Relaxed structures: P63/mmc Nb4AlC3(0001) on I-43d Y2C3(100)

15 cells of Nb4AlC3(0001) on 2 of Y2C3(100), with [25-70] along [01-1]; the film is strained by +4.9% and +0.9% in the plane and −2.2% along its normal. The learned potential PET-MAD placed the film on the substrate, for up to three pairs of terminations. DFT then relaxed up to 6 Å on each side of the interface, with the rest of the substrate held and the rest of the film rigid, and the same atoms of each slab alone.

The interface (15 Al, 117 C, 60 Nb and 48 Y atoms), relaxed in r2SCAN+rVV10:
240
Lattice="8.2206 8.2206 0 -8.2206 8.2206 0 0 0 38.4" pbc="T T F"
C -6.061 8.293 7.486
C 2.159 8.293 7.486
Y -0.163 7.52 7.643
Y -0.163 15.741 7.643
Y -3.666 8.657 7.889
Y 4.555 8.657 7.889
C -6.065 8.152 8.804
C 2.156 8.152 8.804
Y 1.766 2.403 8.934
Y 1.766 10.624 8.934
C 0.419 4.337 9.017
Y -5.685 5.712 8.988
Y 2.536 5.712 8.988
C 0.419 12.558 9.017
C -0.04 5.581 9.096
C -3.948 10.696 9.051
C 4.272 10.696 9.051
C -4.279 11.979 9.063
C 3.942 11.979 9.063
C -0.04 13.801 9.096
C -1.529 8.294 9.262
C 6.692 8.294 9.262
Y -1.537 2.548 9.727
Y -1.537 10.768 9.727
Y -2.487 5.907 9.797
Y 5.734 5.907 9.797
C -2.157 8.359 10.489
C 6.064 8.359 10.489
Y -7.799 7.828 10.877
Y 0.422 7.828 10.877
Y -4.585 8.593 10.975
Y 3.635 8.593 10.975
C 0.393 2.1 11.187
C -4.481 6.123 11.222
C 3.739 6.123 11.222
C 0.393 10.321 11.187
C 1.728 1.899 11.287
C -5.837 6.238 11.316
C 2.384 6.237 11.316
C 1.728 10.12 11.287
C -2.036 4.112 11.586
C -2.036 12.332 11.586
Y 0.423 4.541 11.701
Y -4.482 11.926 11.711
Y 3.739 11.926 11.711
Y 0.423 12.762 11.701
Y -1.657 1.68 12.898
C -2.061 4.125 12.944
Y -1.657 9.901 12.898
C -2.061 12.345 12.944
Y -2.469 6.553 12.966
Y 5.752 6.553 12.966
C 0 6.527 13.323
C 0 7.86 13.323
C -4.11 8.582 13.323
C 4.11 8.582 13.323
C -4.11 9.915 13.323
C 4.11 9.915 13.323
C 0 14.747 13.323
C 0 16.08 13.323
Y 1.642 1.642 13.736
C 2.055 4.11 13.684
Y -5.753 6.578 13.736
Y 2.468 6.578 13.736
Y 1.642 9.863 13.736
C 2.055 12.331 13.684
Y -3.718 3.744 14.927
Y -0.387 4.494 14.912
Y -3.701 11.974 14.928
C 2.071 4.115 15.043
C 2.062 12.39 15.045
Y -0.375 12.756 14.969
C -1.682 2 15.387
C 5.803 6.236 15.412
C -2.45 6.311 15.445
C -1.666 10.052 15.417
C -0.385 2.09 15.636
C -3.76 6.172 15.627
C 4.476 6.159 15.607
C -0.375 10.324 15.564
C -6.168 8.338 15.675
C 2.042 8.268 15.669
Y -3.678 8.683 15.738
Y -0.417 7.769 15.792
Y 7.791 7.812 15.791
Y 4.526 8.653 15.753
Y 1.665 2.435 16.928
Y 1.69 10.634 16.897
Y 2.51 5.745 16.955
C -6.157 8.198 17.004
C 2.024 8.171 17.02
Y 2.444 13.987 17.044
C -0.009 5.716 17.194
C -4.007 10.677 17.186
C 4.14 10.664 17.204
C -0.022 14.061 17.277
C 4.406 11.902 17.522
C -0.354 4.521 17.568
C -3.702 11.883 17.568
C -0.251 12.819 17.651
C 6.132 8.264 17.944
Y 5.726 5.766 17.983
Y -1.656 2.49 18.056
Y -2.609 5.81 18.091
Y -1.426 10.698 18.084
C -1.891 8.207 18.189
Y 3.673 8.574 18.818
Y -4.482 8.808 18.827
Y 0.472 7.553 18.857
Y -7.887 7.962 18.863
C 1.312 10.301 19.232
C 1.785 1.93 19.266
C -4.769 6.17 19.339
C 6.059 8.023 19.279
C 3.03 6.273 19.356
C -2.02 8.56 19.508
C 0.574 2.154 19.824
C 2.166 5.356 19.869
C -5.98 6.446 19.882
C 2.462 10.54 19.931
Nb 0.85 4.426 21.236
Nb 5.71 7.242 21.248
Nb -0.86 1.644 21.343
Nb 3.971 4.492 21.271
Nb -2.511 9.723 21.317
Nb -0.966 12.593 21.336
Nb 2.368 12.584 21.304
Nb -2.531 4.391 21.405
Nb -4.249 7.049 21.434
Nb -0.978 7.142 21.447
Nb 2.382 7.079 21.436
Nb -5.961 9.837 21.408
Nb 0.807 9.859 21.361
Nb 3.91 9.938 21.424
Nb 0.821 15.203 21.492
C -2.57 11.696 22.397
C -0.921 3.478 22.481
C 2.388 3.499 22.458
C -2.583 6.181 22.536
C 0.691 6.196 22.529
C 4.049 6.2 22.483
C -4.207 8.933 22.511
C -0.909 8.949 22.539
C 5.655 8.942 22.524
C 0.71 11.7 22.458
C 4.005 11.74 22.505
C -0.957 14.398 22.484
C -5.8 6.169 22.648
C -7.511 8.906 22.563
C 2.357 8.963 22.578
Nb -4.181 10.801 23.708
Nb -2.578 13.529 23.743
Nb 0.675 2.569 23.782
Nb -4.193 5.287 23.812
Nb -0.922 5.267 23.79
Nb 2.35 5.277 23.803
Nb -2.562 8.032 23.824
Nb 0.715 8.048 23.802
Nb 4.009 8.013 23.782
Nb 7.289 8.019 23.785
Nb -5.843 8.063 23.834
Nb 5.65 10.747 23.787
Nb -0.936 10.777 23.757
Nb 2.347 10.807 23.814
Nb 0.705 13.487 23.805
C -0.923 1.65 25.103
C -2.56 4.38 25.123
C 0.726 4.385 25.107
C 4.011 4.391 25.097
C -4.206 7.133 25.127
C -0.923 7.125 25.118
C 2.369 7.125 25.114
C 5.653 7.117 25.103
C -5.852 9.882 25.105
C -2.568 9.881 25.097
C 0.717 9.878 25.112
C 4.004 9.874 25.11
C -0.934 12.612 25.104
C 2.362 12.611 25.125
C 0.718 15.345 25.123
Nb 0.724 0.747 26.411
Nb -0.92 3.487 26.411
Nb 2.368 3.487 26.411
Nb -5.852 6.227 26.411
Nb -2.564 6.227 26.411
Nb 0.724 6.227 26.411
Nb 4.012 6.227 26.411
Nb -4.208 8.967 26.411
Nb -0.92 8.967 26.411
Nb 2.368 8.967 26.411
Nb 5.657 8.967 26.411
Nb -2.564 11.707 26.411
Nb 0.724 11.707 26.411
Nb 4.013 11.707 26.411
Nb -0.92 14.448 26.411
C -2.565 2.577 27.695
C 0.723 2.577 27.695
C -4.21 5.318 27.695
C -0.921 5.318 27.695
C 2.367 5.318 27.695
C -5.854 8.058 27.695
C -2.566 8.058 27.695
C 0.723 8.058 27.695
C 4.011 8.058 27.695
C 7.299 8.058 27.695
C -4.21 10.798 27.695
C -0.921 10.798 27.695
C 2.367 10.798 27.695
C -2.565 13.538 27.695
C 0.723 13.538 27.695
Nb -0.92 1.671 28.833
Nb -2.564 4.411 28.833
Nb 0.724 4.411 28.833
Nb 4.012 4.411 28.833
Nb -4.208 7.151 28.833
Nb -0.92 7.151 28.833
Nb 2.368 7.151 28.833
Nb 5.656 7.151 28.833
Nb -5.853 9.891 28.833
Nb -2.564 9.891 28.833
Nb 0.724 9.891 28.833
Nb 4.012 9.891 28.833
Nb -0.92 12.631 28.833
Nb 2.368 12.631 28.833
Nb 0.724 15.372 28.833
Al 0.722 0.783 31.001
Al -0.922 3.523 31.001
Al 2.366 3.523 31.001
Al -5.854 6.264 31.001
Al -2.566 6.264 31.001
Al 0.722 6.264 31.001
Al 4.01 6.264 31.001
Al -4.21 9.004 31.001
Al -0.922 9.004 31.001
Al 2.366 9.004 31.001
Al 5.654 9.004 31.001
Al -2.566 11.744 31.001
Al 0.722 11.744 31.001
Al 4.01 11.744 31.001
Al -0.922 14.484 31.001

The strained slab of P63/mmc Nb4AlC3(0001) alone (15 Al, 45 C and 60 Nb atoms), relaxed in r2SCAN+rVV10:
120
Lattice="8.2206 8.2206 0 -8.2206 8.2206 0 0 0 23.04" pbc="T T F"
Nb -1.146 1.618 6.716
Nb -2.79 4.358 6.716
Nb 0.498 4.358 6.716
Nb 3.787 4.358 6.716
Nb -4.434 7.098 6.716
Nb -1.146 7.098 6.716
Nb 2.142 7.098 6.716
Nb 5.431 7.098 6.716
Nb -6.078 9.838 6.716
Nb -2.79 9.838 6.716
Nb 0.498 9.838 6.716
Nb 3.787 9.838 6.716
Nb -1.146 12.578 6.716
Nb 2.142 12.578 6.716
Nb 0.498 15.318 6.716
C 0.498 0.717 7.798
C -1.146 3.457 7.798
C 2.142 3.457 7.798
C -6.078 6.197 7.798
C -2.79 6.197 7.798
C 0.498 6.198 7.798
C 3.786 6.197 7.798
C -4.434 8.938 7.798
C -1.146 8.938 7.798
C 2.142 8.938 7.798
C 5.431 8.938 7.798
C -2.79 11.678 7.798
C 0.498 11.678 7.798
C 3.786 11.678 7.798
C -1.146 14.418 7.798
Nb 0.498 2.555 9.111
Nb -4.434 5.295 9.111
Nb -1.146 5.295 9.111
Nb 2.142 5.295 9.111
Nb -6.078 8.035 9.111
Nb -2.79 8.035 9.111
Nb 0.498 8.035 9.111
Nb 3.786 8.035 9.111
Nb 7.075 8.035 9.111
Nb -4.434 10.775 9.111
Nb -1.146 10.775 9.111
Nb 2.142 10.775 9.111
Nb 5.43 10.775 9.111
Nb -2.79 13.516 9.111
Nb 0.498 13.516 9.111
C -1.146 1.651 10.428
C -2.79 4.391 10.428
C 0.498 4.391 10.428
C 3.786 4.391 10.428
C -4.434 7.131 10.428
C -1.146 7.131 10.428
C 2.142 7.131 10.428
C 5.431 7.131 10.428
C -6.078 9.871 10.428
C -2.79 9.871 10.428
C 0.498 9.871 10.428
C 3.786 9.871 10.428
C -1.146 12.612 10.428
C 2.142 12.612 10.428
C 0.498 15.352 10.428
Nb 0.499 0.751 11.721
Nb -1.145 3.491 11.721
Nb 2.143 3.491 11.721
Nb -6.078 6.231 11.721
Nb -2.789 6.231 11.721
Nb 0.499 6.231 11.721
Nb 3.787 6.231 11.721
Nb -4.434 8.972 11.721
Nb -1.145 8.972 11.721
Nb 2.143 8.972 11.721
Nb 5.431 8.972 11.721
Nb -2.79 11.712 11.721
Nb 0.499 11.712 11.721
Nb 3.787 11.712 11.721
Nb -1.145 14.452 11.721
C 0.497 2.582 13.005
C -4.435 5.322 13.005
C -1.147 5.322 13.005
C 2.141 5.322 13.005
C -6.079 8.062 13.005
C -2.791 8.062 13.005
C 0.497 8.062 13.005
C 3.785 8.062 13.005
C 7.074 8.062 13.005
C -4.435 10.802 13.005
C -1.147 10.802 13.005
C 2.141 10.802 13.005
C 5.429 10.802 13.005
C -2.791 13.542 13.005
C 0.497 13.542 13.005
Nb -1.146 1.675 14.143
Nb -2.79 4.415 14.143
Nb 0.498 4.415 14.143
Nb 3.787 4.415 14.143
Nb -4.434 7.155 14.143
Nb -1.146 7.155 14.143
Nb 2.142 7.155 14.143
Nb 5.431 7.155 14.143
Nb -6.078 9.895 14.143
Nb -2.79 9.895 14.143
Nb 0.498 9.895 14.143
Nb 3.787 9.895 14.143
Nb -1.146 12.636 14.143
Nb 2.142 12.636 14.143
Nb 0.498 15.376 14.143
Al 0.496 0.788 16.311
Al -1.148 3.528 16.311
Al 2.141 3.528 16.311
Al -6.08 6.268 16.311
Al -2.792 6.268 16.311
Al 0.496 6.268 16.311
Al 3.785 6.268 16.311
Al -4.436 9.008 16.311
Al -1.148 9.008 16.311
Al 2.141 9.008 16.311
Al 5.429 9.008 16.311
Al -2.792 11.748 16.311
Al 0.497 11.748 16.311
Al 3.785 11.748 16.311
Al -1.148 14.489 16.311

The interface (15 Al, 117 C, 60 Nb and 48 Y atoms), relaxed in r2SCAN+rVV10:
240
Lattice="8.2206 8.2206 0 -8.2206 8.2206 0 0 0 38.4" pbc="T T F"
C -1.616 1.637 7.354
C -1.616 9.857 7.354
C -0.466 2.011 7.726
C -0.466 10.232 7.726
C -6.087 8.033 7.777
C 2.134 8.033 7.777
Y -0.323 7.802 8.027
Y -3.74 8.849 7.951
Y 4.481 8.849 7.951
Y -0.323 16.023 8.027
Y 1.537 2.527 9.126
C -6.252 8.252 9.065
C 1.969 8.252 9.065
Y 1.537 10.748 9.126
Y -5.72 5.798 9.215
Y 2.501 5.798 9.215
C -4.413 11.983 9.304
C 3.807 11.983 9.304
C 0.306 4.609 9.357
C 0.306 12.829 9.357
C -0.055 5.856 9.571
C -4.142 10.724 9.617
C 4.079 10.724 9.617
C -0.055 14.076 9.571
C -2.4 8.176 9.717
C 5.821 8.176 9.717
Y -1.66 2.359 9.97
Y -1.66 10.58 9.97
Y -2.521 5.741 10.055
Y 5.7 5.741 10.055
C -2.042 8.147 11.039
C 6.178 8.147 11.039
Y -4.529 8.673 11.146
Y 3.692 8.673 11.146
Y -7.76 7.822 11.203
Y 0.46 7.822 11.203
C 0.32 2.101 11.355
C 0.32 10.321 11.355
C -4.497 6.129 11.452
C 3.724 6.129 11.452
C 1.655 2.048 11.565
C -5.822 6.357 11.567
C 2.398 6.357 11.567
C 1.655 10.268 11.565
C -2.069 4.168 11.888
C -2.069 12.389 11.888
Y 0.388 4.523 11.964
Y -4.541 11.897 11.97
Y 3.68 11.897 11.97
Y 0.388 12.744 11.964
Y -1.642 1.642 13.183
C -2.055 4.11 13.235
Y -2.468 6.578 13.183
Y 5.753 6.578 13.183
Y -1.642 9.863 13.183
C -2.055 12.331 13.235
C 0 6.527 13.596
C 0 7.86 13.596
C -4.11 8.582 13.596
C 4.11 8.582 13.596
C -4.11 9.915 13.596
C 4.11 9.915 13.596
C 0 14.747 13.596
C 0 16.08 13.596
Y 1.642 1.642 14.009
C 2.055 4.11 13.957
Y -5.753 6.578 14.009
Y 2.468 6.578 14.009
Y 1.642 9.863 14.009
C 2.055 12.331 13.957
Y -0.382 4.506 15.198
Y -3.713 11.96 15.197
Y 4.477 11.95 15.223
Y -0.363 12.703 15.197
C 2.053 4.179 15.315
C 2.057 12.358 15.327
C -1.705 1.802 15.675
C -2.455 6.325 15.689
C 5.791 6.368 15.701
C -1.666 10.177 15.702
C -0.388 2.07 15.767
C -0.343 10.276 15.821
C -3.763 6.148 15.873
C 4.485 6.153 15.87
Y -0.436 7.773 16.012
C 2.042 8.103 16.009
C -6.143 8.226 15.96
Y 4.499 8.664 16.01
Y -0.384 16 15.994
Y -3.687 8.674 16.071
Y 1.612 2.44 17.145
Y 2.457 5.728 17.226
Y 2.437 13.983 17.234
C -6.142 8.219 17.314
C 2.116 8.197 17.348
Y 1.631 10.644 17.31
C -0.049 5.799 17.508
C 4.115 10.65 17.494
C -4.149 10.754 17.458
C -0.033 14.038 17.486
C -0.301 4.548 17.806
C -0.282 12.786 17.768
C 4.369 11.877 17.904
C -3.846 11.961 17.862
Y -1.601 2.443 18.152
Y -2.466 13.966 18.234
Y -2.542 5.744 18.253
Y -1.582 10.679 18.299
C -2.254 8.275 18.375
C 6.241 8.345 18.828
Y 0.309 7.78 19.071
Y -7.84 7.85 19.073
Y 3.878 8.618 19.112
Y -4.661 8.971 19.115
C 0.488 10.323 19.54
C 1.213 2.05 19.563
C -2.199 7.898 19.688
C 6.16 7.49 19.961
C -0.038 1.932 20.145
C 1.676 10.011 20.116
Nb 6.585 9.343 21.363
Nb -0.091 3.796 21.484
Nb -3.42 3.884 21.518
Nb -5.102 6.607 21.539
Nb -1.776 6.728 21.494
Nb 1.436 12.004 21.514
Nb 3.176 3.861 21.551
Nb 1.516 6.589 21.636
Nb 4.842 6.681 21.561
Nb -6.712 9.376 21.632
Nb -0.098 9.412 21.626
Nb -1.793 12.053 21.617
Nb -0.258 14.793 21.628
Nb -3.319 9.317 21.666
Nb 2.997 9.41 21.675
C -1.78 2.982 22.61
C -3.418 5.704 22.622
C -0.146 5.716 22.648
C 1.507 13.923 22.636
C -0.16 0.191 22.735
C 1.531 2.988 22.698
C 3.176 5.667 22.678
C -5.038 8.403 22.715
C 4.78 8.437 22.735
C -3.439 11.201 22.711
C -0.138 11.215 22.748
C 3.139 11.246 22.685
C -1.85 13.898 22.722
C -1.743 8.425 22.782
C 1.466 8.401 22.792
Nb -1.767 4.806 23.912
Nb 4.815 10.277 23.946
Nb 3.152 13.023 23.949
Nb -0.171 2.07 23.98
Nb 1.508 4.773 23.977
Nb 4.77 4.803 23.983
Nb -6.685 7.528 23.983
Nb -3.437 7.493 24
Nb -0.164 7.521 24.001
Nb 3.126 7.493 24.02
Nb 6.403 7.537 24.003
Nb -5.065 10.262 23.981
Nb -1.792 10.284 24.015
Nb 1.505 10.294 24.04
Nb -0.13 13.03 23.982
C -3.429 3.887 25.291
C -0.151 3.882 25.293
C 3.137 3.88 25.31
C -5.075 6.623 25.304
C -1.789 6.609 25.306
C 1.503 6.611 25.322
C 4.79 6.622 25.318
C -6.724 9.363 25.303
C -3.428 9.355 25.311
C -0.138 9.366 25.32
C 3.154 9.373 25.305
C 6.434 9.382 25.287
C -1.784 12.111 25.321
C 1.509 12.118 25.306
C -0.143 14.851 25.311
Nb -0.141 0.241 26.606
Nb -1.785 2.981 26.606
Nb 1.504 2.981 26.606
Nb -3.429 5.721 26.606
Nb -0.141 5.721 26.606
Nb 3.148 5.721 26.606
Nb -5.073 8.461 26.606
Nb -1.785 8.461 26.606
Nb 1.504 8.461 26.606
Nb 4.792 8.461 26.606
Nb -3.429 11.201 26.606
Nb -0.141 11.201 26.606
Nb 3.148 11.201 26.606
Nb -1.785 13.941 26.606
Nb 1.504 13.941 26.606
C -0.142 2.071 27.89
C -1.786 4.811 27.89
C 1.502 4.811 27.89
C 4.79 4.811 27.89
C -6.719 7.552 27.89
C -3.43 7.552 27.89
C -0.142 7.552 27.89
C 3.146 7.552 27.89
C 6.434 7.552 27.89
C -5.074 10.292 27.89
C -1.786 10.292 27.89
C 1.502 10.292 27.89
C 4.79 10.292 27.89
C -0.142 13.032 27.89
C 3.146 13.032 27.89
Nb -3.429 3.905 29.028
Nb -0.141 3.905 29.028
Nb 3.147 3.905 29.028
Nb -5.073 6.645 29.028
Nb -1.785 6.645 29.028
Nb 1.503 6.645 29.028
Nb 4.791 6.645 29.028
Nb -6.717 9.385 29.028
Nb -3.429 9.385 29.028
Nb -0.141 9.385 29.028
Nb 3.147 9.385 29.028
Nb 6.436 9.385 29.028
Nb -1.785 12.125 29.028
Nb 1.503 12.125 29.028
Nb -0.141 14.865 29.028
Al -0.143 0.277 31.196
Al -1.787 3.017 31.196
Al 1.501 3.017 31.196
Al -3.431 5.758 31.196
Al -0.143 5.758 31.196
Al 3.145 5.758 31.196
Al -5.075 8.498 31.196
Al -1.787 8.498 31.196
Al 1.501 8.498 31.196
Al 4.79 8.498 31.196
Al -3.431 11.238 31.196
Al -0.143 11.238 31.196
Al 3.145 11.238 31.196
Al -1.787 13.978 31.196
Al 1.501 13.978 31.196

The interface (15 Al, 117 C, 60 Nb and 48 Y atoms), relaxed in r2SCAN+rVV10:
240
Lattice="8.2206 8.2206 0 -8.2206 8.2206 0 0 0 38.4" pbc="T T F"
C -1.64 1.657 7.431
C -2.46 6.549 7.438
C 5.761 6.549 7.438
C -1.64 9.878 7.431
C -0.481 2.022 7.773
C -3.622 6.191 7.778
C 4.598 6.191 7.778
C -6.163 8.212 7.816
C 2.058 8.212 7.816
C -0.481 10.243 7.773
Y -0.41 7.745 7.989
Y -3.689 8.686 7.991
Y 4.532 8.686 7.991
Y -0.41 15.966 7.989
C -6.151 8.227 9.114
C 2.07 8.227 9.114
Y 1.525 2.493 9.155
Y -5.629 5.739 9.164
Y 2.592 5.739 9.164
Y 1.525 10.714 9.155
C 0.327 4.603 9.396
C -4.423 11.842 9.391
C 3.798 11.842 9.391
C 0.327 12.824 9.396
C 0.041 5.832 9.749
C -4.15 10.611 9.742
C 4.071 10.611 9.742
C 0.041 14.053 9.749
C -2.048 8.219 9.916
C 6.172 8.219 9.916
Y -1.65 2.431 10.022
Y -2.457 5.786 10.027
Y 5.764 5.786 10.027
Y -1.65 10.652 10.022
Y -7.796 7.795 11.233
Y 0.424 7.795 11.233
Y -4.532 8.646 11.231
Y 3.689 8.646 11.231
C -2.058 8.221 11.259
C 6.162 8.221 11.259
C 0.328 2.084 11.364
C -4.443 6.13 11.392
C 3.777 6.13 11.392
C 0.328 10.305 11.364
C 1.649 2.013 11.623
C -5.766 6.271 11.622
C 2.455 6.271 11.622
C 1.65 10.234 11.623
Y 3.683 3.689 12.033
C -2.051 4.107 11.965
Y 0.426 4.521 12.031
Y 3.683 11.91 12.033
C -2.051 12.328 11.965
Y 0.426 12.741 12.031
Y -1.642 1.642 13.256
C -2.055 4.11 13.308
Y -2.468 6.578 13.256
Y 5.753 6.578 13.256
Y -1.642 9.863 13.256
C -2.055 12.331 13.308
C 0 6.527 13.669
C 0 7.86 13.669
C -4.11 8.582 13.669
C 4.11 8.582 13.669
C -4.11 9.915 13.669
C 4.11 9.915 13.669
C 0 14.747 13.669
C 0 16.08 13.669
Y 1.663 1.668 14.064
C 2.074 4.123 14.052
Y -5.772 6.556 14.06
Y 2.448 6.569 14.061
Y 1.662 9.875 14.064
C 2.028 12.324 14.051
Y -0.343 4.494 15.273
Y 4.455 11.946 15.272
Y -3.738 11.956 15.293
Y -0.372 12.709 15.293
C 2.068 4.103 15.422
C 2.043 12.346 15.421
C -1.671 1.819 15.76
C -2.435 6.405 15.76
C 5.793 6.379 15.79
C -1.683 10.063 15.785
C -0.359 2.079 15.897
C -3.745 6.139 15.894
C -0.375 10.288 15.947
C 4.484 6.156 15.957
Y -0.394 7.768 16.049
C -6.163 8.223 16.026
Y -3.732 8.669 16.05
C 2.054 8.233 16.074
Y 4.507 8.673 16.062
Y -0.374 15.992 16.054
Y 1.676 2.474 17.292
Y 2.471 5.78 17.309
Y 1.638 10.668 17.299
Y 2.44 13.969 17.294
C -6.161 8.218 17.383
C 2.071 8.225 17.43
C -0.013 5.785 17.522
C 4.127 10.661 17.518
C -4.064 10.648 17.565
C -0.045 14.013 17.574
C -0.22 4.557 17.949
C -3.855 11.901 17.945
C -0.254 12.76 17.948
C 4.336 11.886 17.951
Y -1.602 2.491 18.227
Y -2.5 5.729 18.232
Y 5.728 5.751 18.344
Y -1.623 10.691 18.338
C -2.128 7.884 19.039
C 6.238 8.547 19.045
Y 0.268 7.749 19.134
Y -4.465 8.675 19.113
Y 0.353 16.001 19.108
Y 3.826 8.723 19.152
C -1.999 8.869 20.032
C 6.086 7.59 20.062
Nb -3.679 4.109 21.433
Nb -0.411 4.14 21.432
Nb -2.063 6.968 21.434
Nb 1.297 1.385 21.543
Nb 2.94 4.124 21.528
Nb -5.378 6.843 21.537
Nb 6.191 9.482 21.455
Nb 1.186 12.335 21.535
Nb 1.306 6.841 21.639
Nb 4.577 6.861 21.57
Nb -0.447 9.592 21.582
Nb -2.041 12.325 21.612
Nb -3.547 9.609 21.666
Nb 2.794 9.595 21.659
Nb -0.508 15.041 21.661
C -2.041 3.228 22.56
C 1.251 3.24 22.593
C -3.677 5.941 22.591
C -0.429 5.951 22.618
C 2.886 11.48 22.613
C -0.387 0.473 22.674
C 2.909 5.896 22.698
C -5.315 8.675 22.677
C 1.188 8.661 22.736
C 4.526 8.694 22.701
C -3.688 11.475 22.703
C -0.399 11.454 22.705
C 1.249 14.15 22.674
C -2.005 8.665 22.815
C -2.097 14.135 22.755
Nb -0.413 2.32 23.902
Nb -2.051 5.05 23.889
Nb 1.231 5.009 23.948
Nb 4.553 10.544 23.917
Nb 2.892 13.249 23.935
Nb 4.505 5.043 23.986
Nb -6.971 7.782 23.971
Nb -3.707 7.756 23.961
Nb -0.402 7.761 23.982
Nb 2.88 7.767 24.005
Nb 6.167 7.798 24.009
Nb -5.347 10.527 23.96
Nb -2.039 10.54 24.014
Nb 1.248 10.531 23.98
Nb -0.383 13.267 23.991
C 1.233 1.401 25.274
C -3.681 4.138 25.264
C -0.415 4.133 25.262
C 2.868 4.124 25.293
C -5.334 6.87 25.282
C -2.054 6.851 25.282
C 1.243 6.858 25.297
C 4.532 6.883 25.302
C -3.697 9.608 25.289
C -0.392 9.611 25.296
C 2.896 9.62 25.284
C 6.177 9.637 25.266
C -2.044 12.356 25.311
C 1.256 12.357 25.288
C -0.403 15.104 25.297
Nb -0.402 0.49 26.585
Nb -2.046 3.231 26.585
Nb 1.242 3.231 26.585
Nb -3.69 5.971 26.585
Nb -0.402 5.971 26.585
Nb 2.886 5.971 26.585
Nb -5.334 8.711 26.585
Nb -2.046 8.711 26.585
Nb 1.242 8.711 26.585
Nb 4.53 8.711 26.585
Nb -3.69 11.451 26.585
Nb -0.402 11.451 26.585
Nb 2.886 11.451 26.585
Nb -2.046 14.191 26.585
Nb 1.242 14.191 26.585
C -0.403 2.321 27.869
C -2.048 5.061 27.869
C 1.241 5.061 27.869
C 4.529 5.061 27.869
C -6.98 7.802 27.869
C -3.692 7.801 27.869
C -0.403 7.801 27.869
C 2.885 7.801 27.869
C 6.173 7.801 27.869
C -5.336 10.542 27.869
C -2.048 10.542 27.869
C 1.241 10.542 27.869
C 4.529 10.542 27.869
C -0.403 13.282 27.869
C 2.885 13.282 27.869
Nb 1.242 1.414 29.007
Nb -3.691 4.154 29.007
Nb -0.402 4.154 29.007
Nb 2.886 4.154 29.007
Nb -5.335 6.895 29.007
Nb -2.046 6.895 29.007
Nb 1.242 6.895 29.007
Nb 4.53 6.895 29.007
Nb -3.691 9.635 29.007
Nb -0.402 9.635 29.007
Nb 2.886 9.635 29.007
Nb 6.174 9.635 29.007
Nb -2.046 12.375 29.007
Nb 1.242 12.375 29.007
Nb -0.402 15.115 29.007
Al -0.404 0.527 31.175
Al -2.048 3.267 31.175
Al 1.24 3.267 31.175
Al -3.692 6.008 31.175
Al -0.404 6.008 31.175
Al 2.884 6.008 31.175
Al -5.337 8.748 31.175
Al -2.048 8.748 31.175
Al 1.24 8.748 31.175
Al 4.528 8.748 31.175
Al -3.692 11.488 31.175
Al -0.404 11.488 31.175
Al 2.884 11.488 31.175
Al -2.048 14.228 31.175
Al 1.24 14.228 31.175
